Relaxed structures: Pnma ScAlO3(100) on P4mm BaTiO3(110)

2 cells of ScAlO3(100) on 3 of BaTiO3(110), with [010] along [1-11]; the film is strained by +0.0% and −3.8% in the plane and +1.5% along its normal. The learned potential PET-MAD placed the film on the substrate, for up to three pairs of terminations. DFT then relaxed up to 6 Å on each side of the interface, with the rest of the substrate held and the rest of the film rigid, and the same atoms of each slab alone.

The interface (28 Al, 21 Ba, 147 O, 28 Sc and 21 Ti atoms), relaxed in r2SCAN+rVV10:
245
Lattice="4.0379 5.6231 0 -8.0758 5.6231 0 0 0 51.2" pbc="T T F"
O -6.103 7.019 6.583
O -2.065 7.019 6.583
O 1.973 7.019 6.583
Ba -4.04 5.618 7.604
Ba -0.002 5.618 7.604
Ba -4.04 11.241 7.604
Ti -1.979 2.592 7.847
O -4.111 2.929 7.766
O -0.074 2.929 7.766
Ti -6.017 8.215 7.847
Ti -1.979 8.215 7.847
O -4.111 8.552 7.766
O -6.12 4.353 9.09
O -2.082 4.353 9.09
O 1.956 4.353 9.09
O -2.053 1.456 9.254
O -6.091 7.079 9.254
O -2.053 7.079 9.254
Ba 0.016 2.79 10.603
Ti -5.972 5.542 10.56
Ti -1.935 5.542 10.56
Ti 2.103 5.542 10.56
O -4.129 5.612 10.557
O -0.091 5.612 10.557
O 3.947 5.612 10.557
Ba -4.022 8.413 10.603
Ba 0.016 8.413 10.603
O -2.063 4.217 11.985
O 1.974 4.217 11.985
O -6.101 7.029 11.985
O -2.063 7.029 11.985
O 1.974 7.029 11.985
O -2.063 9.841 11.985
Ti -1.951 2.812 13.391
O -0.085 2.812 13.391
Ba -8.063 5.623 13.391
Ba -4.025 5.623 13.391
Ba 0.013 5.623 13.391
Ti -5.989 8.435 13.391
O -4.123 8.435 13.391
Ti -1.951 8.435 13.391
O -0.085 8.435 13.391
O -2.063 4.217 14.797
O 1.974 4.217 14.797
O -6.101 7.029 14.797
O -2.063 7.029 14.797
O 1.974 7.029 14.797
O -2.063 9.841 14.797
Ba -4.025 2.812 16.203
Ba 0.013 2.812 16.203
Ti -5.989 5.623 16.203
O -4.123 5.623 16.203
Ti -1.951 5.623 16.203
O -0.085 5.623 16.203
Ti 2.087 5.623 16.203
O 3.953 5.623 16.203
Ba -4.025 8.435 16.203
O -2.063 4.217 17.608
O 1.974 4.217 17.608
O -6.101 7.029 17.608
O -2.063 7.029 17.608
O 1.974 7.029 17.608
O -2.063 9.841 17.608
Ti -1.951 2.812 19.014
O -0.085 2.812 19.014
Ba -8.063 5.623 19.014
Ba -4.025 5.623 19.014
Ba 0.013 5.623 19.014
Ti -5.989 8.435 19.014
O -4.123 8.435 19.014
Ti -1.951 8.435 19.014
O -0.085 8.435 19.014
O -2.074 4.232 20.384
O -6.116 7.046 20.417
O -2.08 7.071 20.377
O -2.066 9.857 20.448
O -2.05 1.437 20.464
O 1.986 4.226 20.455
Ba -0.014 2.828 21.82
Ti -5.984 5.556 21.818
O -4.143 5.648 21.825
Ti -1.952 5.552 21.807
O -0.096 5.641 21.791
Ba -4.016 8.439 21.754
Ba -4.003 2.802 21.855
O 3.95 5.638 21.866
Ti 2.111 5.679 21.876
O -2.096 4.285 23.142
O -6.131 7.04 23.225
O -2.058 7.076 23.161
O -6.114 4.329 23.308
O 1.947 4.317 23.337
O 1.978 6.996 23.343
Ti -5.935 8.388 24.406
O -0.156 2.897 24.531
O -4.111 8.503 24.467
Ba -0.038 5.664 24.592
Ti -1.969 8.241 24.564
O -0.118 8.464 24.622
Ba -4.064 5.596 24.709
Ti -1.917 2.849 24.849
Ba -7.983 5.646 24.806
O -2.116 4.401 25.797
O -2.072 6.993 25.86
O -6.314 7.634 26.021
O -1.756 2.039 26.696
O -5.845 5.025 26.917
O 0.505 5.433 27.047
O -3.726 8.396 27.148
O 3.171 5.36 27.512
Sc -1.321 4.367 27.602
Sc -5.355 7.163 27.66
Al -2.393 7.288 27.689
O -0.862 8.274 27.653
O -3.693 5.953 27.918
Al -0.483 1.478 27.966
Al -4.517 4.327 27.99
Al 1.646 4.447 28.027
O 0.23 3.17 28.076
Sc 0.631 7.135 28.211
Sc -3.301 9.947 28.241
O -2.91 3.779 28.857
O -1.353 6.011 28.859
O -7.009 6.596 28.902
O -5.508 8.795 28.99
O -1.426 1.71 29.503
O -5.396 4.57 29.559
O 1.119 5.198 29.597
O -2.924 7.974 29.565
Sc -3.265 5.768 30.084
Sc 0.722 2.887 30.153
O 0.144 7.514 30.301
O -3.894 10.316 30.312
Al -2.423 2.955 30.525
Al -6.448 5.752 30.548
Al -0.37 5.778 30.54
Al -4.413 8.581 30.544
O -0.921 4.022 30.724
O -4.951 6.828 30.724
Sc -1.472 8.603 30.936
Sc 2.579 5.802 30.963
O -3.406 4.188 31.541
O 0.612 1.347 31.558
O 2.167 3.484 31.584
O -1.86 6.311 31.551
O -1.875 2.096 32.17
O -5.912 4.907 32.17
O 0.622 5.567 32.167
O -3.416 8.378 32.167
Sc -1.465 4.402 32.789
Sc -5.503 7.214 32.789
O 3.13 5.423 32.959
O -0.908 8.235 32.959
Al -0.38 1.543 33.188
Al -4.418 4.355 33.188
Al 1.638 4.356 33.188
Al -2.4 7.167 33.188
O 0.145 3.288 33.416
O -3.893 6.099 33.416
Sc 0.705 7.124 33.582
Sc -3.333 9.935 33.582
O -2.921 3.804 34.203
O -1.383 5.957 34.207
O -6.959 6.615 34.203
O -5.421 8.768 34.207
O -1.383 1.738 34.818
O -5.421 4.549 34.818
O 1.116 5.21 34.82
O -2.922 8.022 34.82
Sc 0.706 2.905 35.441
Sc -3.332 5.716 35.441
O 0.146 7.505 35.609
O -3.892 10.317 35.609
Al -2.399 2.95 35.836
Al -6.437 5.762 35.836
Al -0.379 5.76 35.836
Al -4.417 8.572 35.836
O -0.906 4.017 36.067
O -4.944 6.829 36.067
Sc 2.573 5.807 36.236
Sc -1.465 8.619 36.236
O 0.624 1.349 36.858
O 2.163 3.502 36.854
O -3.414 4.161 36.858
O -1.875 6.314 36.854
O -1.875 2.096 37.472
O -5.912 4.907 37.472
O 0.622 5.567 37.469
O -3.416 8.378 37.469
Sc -1.465 4.402 38.091
Sc -5.503 7.214 38.091
O 3.13 5.423 38.261
O -0.908 8.235 38.261
Al -0.38 1.543 38.49
Al -4.418 4.355 38.49
Al 1.638 4.356 38.49
Al -2.4 7.167 38.49
O 0.145 3.288 38.718
O -3.893 6.099 38.718
Sc 0.705 7.124 38.884
Sc -3.333 9.935 38.884
O -2.921 3.804 39.505
O -1.383 5.957 39.509
O -6.959 6.615 39.505
O -5.421 8.768 39.509
O -1.391 1.736 40.104
O -5.429 4.548 40.104
O 1.106 5.224 40.108
O -2.932 8.036 40.108
Sc 0.702 2.909 40.715
Sc -3.336 5.72 40.715
O 0.16 7.497 40.963
O -3.878 10.309 40.963
Al -2.374 2.958 41.146
Al -0.384 5.737 41.145
Al -6.412 5.77 41.146
Al -4.421 8.549 41.145
O -0.892 4.005 41.403
O -4.93 6.817 41.403
Sc 2.534 5.831 41.534
Sc -1.503 8.643 41.534
O 0.599 1.342 42.085
O 2.166 3.528 42.084
O -3.439 4.154 42.085
O -1.872 6.339 42.084
O -1.831 2.067 42.768
O -5.869 4.879 42.768
O 0.653 5.527 42.773
O -3.385 8.339 42.773
Sc -1.379 4.332 43.574
Sc -5.417 7.143 43.574
Al -0.216 1.561 43.679
Al 1.67 4.195 43.685
Al -4.254 4.373 43.679
O 2.922 5.57 43.746
Al -2.368 7.006 43.685
O -1.116 8.381 43.746
O 0.194 3.254 44.145
O -3.844 6.066 44.145
Sc 0.519 7.227 44.058
Sc -3.519 10.039 44.058
O -2.942 3.515 44.628
O -1.124 6.057 44.635
O -6.98 6.327 44.628
O -5.162 8.868 44.635

The strained slab of Pnma ScAlO3(100) alone (28 Al, 84 O and 28 Sc atoms), relaxed in r2SCAN+rVV10:
140
Lattice="4.0379 5.6231 0 -8.0758 5.6231 0 0 0 30.72" pbc="T T F"
O -1.855 2.382 6.571
O -5.892 5.194 6.57
O 0.355 5.454 6.571
O -3.683 8.266 6.572
O 3.073 5.454 7.047
O -0.965 8.266 7.046
Sc -1.288 4.292 7.125
Sc -5.325 7.104 7.126
O 0.358 3.132 7.443
O -3.679 5.944 7.442
Al -0.549 1.519 7.51
Al -4.586 4.33 7.51
Al 1.605 4.51 7.507
Al -2.433 7.322 7.508
Sc 0.618 7.187 7.616
Sc -3.419 10.001 7.616
O -2.976 3.822 8.425
O -1.419 5.989 8.425
O -7.014 6.633 8.424
O -5.457 8.8 8.425
O -1.365 1.74 9.104
O -5.403 4.552 9.104
O 1.105 5.176 9.11
O -2.933 7.987 9.111
Sc 0.734 2.876 9.654
Sc -3.303 5.688 9.654
O 0.127 7.511 9.789
O -3.911 10.322 9.789
Al -2.431 2.935 10.044
Al -6.469 5.747 10.044
Al -0.383 5.78 10.045
Al -4.421 8.592 10.045
O -0.926 4.02 10.228
O -4.964 6.831 10.227
Sc 2.571 5.797 10.483
Sc -1.467 8.608 10.483
O 0.622 1.346 11.086
O 2.163 3.485 11.084
O -3.416 4.158 11.086
O -1.875 6.296 11.084
O -1.882 2.091 11.69
O -5.92 4.903 11.69
O 0.615 5.562 11.688
O -3.423 8.373 11.688
Sc -1.472 4.397 12.309
Sc -5.51 7.209 12.309
O 3.122 5.419 12.479
O -0.916 8.23 12.479
Al -0.388 1.538 12.708
Al -4.426 4.35 12.708
Al 1.63 4.351 12.708
Al -2.408 7.162 12.708
O 0.137 3.283 12.936
O -3.901 6.094 12.936
Sc 0.697 7.119 13.103
Sc -3.34 9.93 13.103
O -2.929 3.799 13.724
O -1.391 5.952 13.728
O -6.967 6.61 13.724
O -5.429 8.763 13.728
O -1.391 1.733 14.338
O -5.429 4.544 14.338
O 1.108 5.205 14.34
O -2.93 8.017 14.34
Sc 0.699 2.9 14.962
Sc -3.339 5.712 14.962
O 0.138 7.5 15.13
O -3.9 10.312 15.13
Al -2.407 2.945 15.357
Al -6.445 5.757 15.357
Al -0.387 5.755 15.357
Al -4.425 8.567 15.357
O -0.914 4.012 15.587
O -4.952 6.824 15.587
Sc 2.565 5.802 15.756
Sc -1.473 8.614 15.756
O 0.616 1.344 16.378
O 2.156 3.497 16.375
O -3.422 4.156 16.378
O -1.882 6.309 16.375
O -1.882 2.091 16.992
O -5.92 4.903 16.992
O 0.615 5.562 16.99
O -3.423 8.373 16.99
Sc -1.472 4.397 17.611
Sc -5.51 7.209 17.611
O 3.122 5.419 17.781
O -0.916 8.23 17.781
Al -0.388 1.538 18.01
Al -4.426 4.35 18.01
Al 1.63 4.351 18.01
Al -2.408 7.162 18.01
O 0.137 3.283 18.238
O -3.901 6.094 18.238
Sc 0.697 7.119 18.405
Sc -3.34 9.93 18.405
O -2.929 3.799 19.026
O -1.391 5.952 19.03
O -6.967 6.61 19.026
O -5.429 8.763 19.03
O -1.399 1.732 19.624
O -5.437 4.543 19.624
O 1.098 5.219 19.628
O -2.94 8.031 19.628
Sc 0.694 2.904 20.235
Sc -3.344 5.716 20.235
O 0.152 7.493 20.483
O -3.886 10.304 20.483
Al -2.382 2.954 20.666
Al -0.391 5.733 20.666
Al -6.42 5.765 20.666
Al -4.429 8.544 20.666
O -0.9 4 20.923
O -4.938 6.812 20.923
Sc 2.527 5.827 21.054
Sc -1.511 8.638 21.054
O 0.591 1.337 21.606
O 2.158 3.523 21.604
O -3.447 4.149 21.606
O -1.88 6.334 21.604
O -1.839 2.062 22.288
O -5.877 4.874 22.288
O 0.645 5.523 22.293
O -3.393 8.334 22.293
Sc -1.387 4.327 23.094
Sc -5.425 7.138 23.094
Al -0.224 1.556 23.2
Al 1.663 4.19 23.206
Al -4.262 4.368 23.2
Al -2.375 7.002 23.206
O 2.914 5.565 23.267
O -1.124 8.376 23.267
Sc 0.511 7.222 23.579
Sc -3.527 10.034 23.579
O 0.186 3.249 23.665
O -3.852 6.061 23.665
O -2.95 3.51 24.148
O -6.987 6.322 24.148
O -1.132 6.052 24.155
O -5.17 8.864 24.155
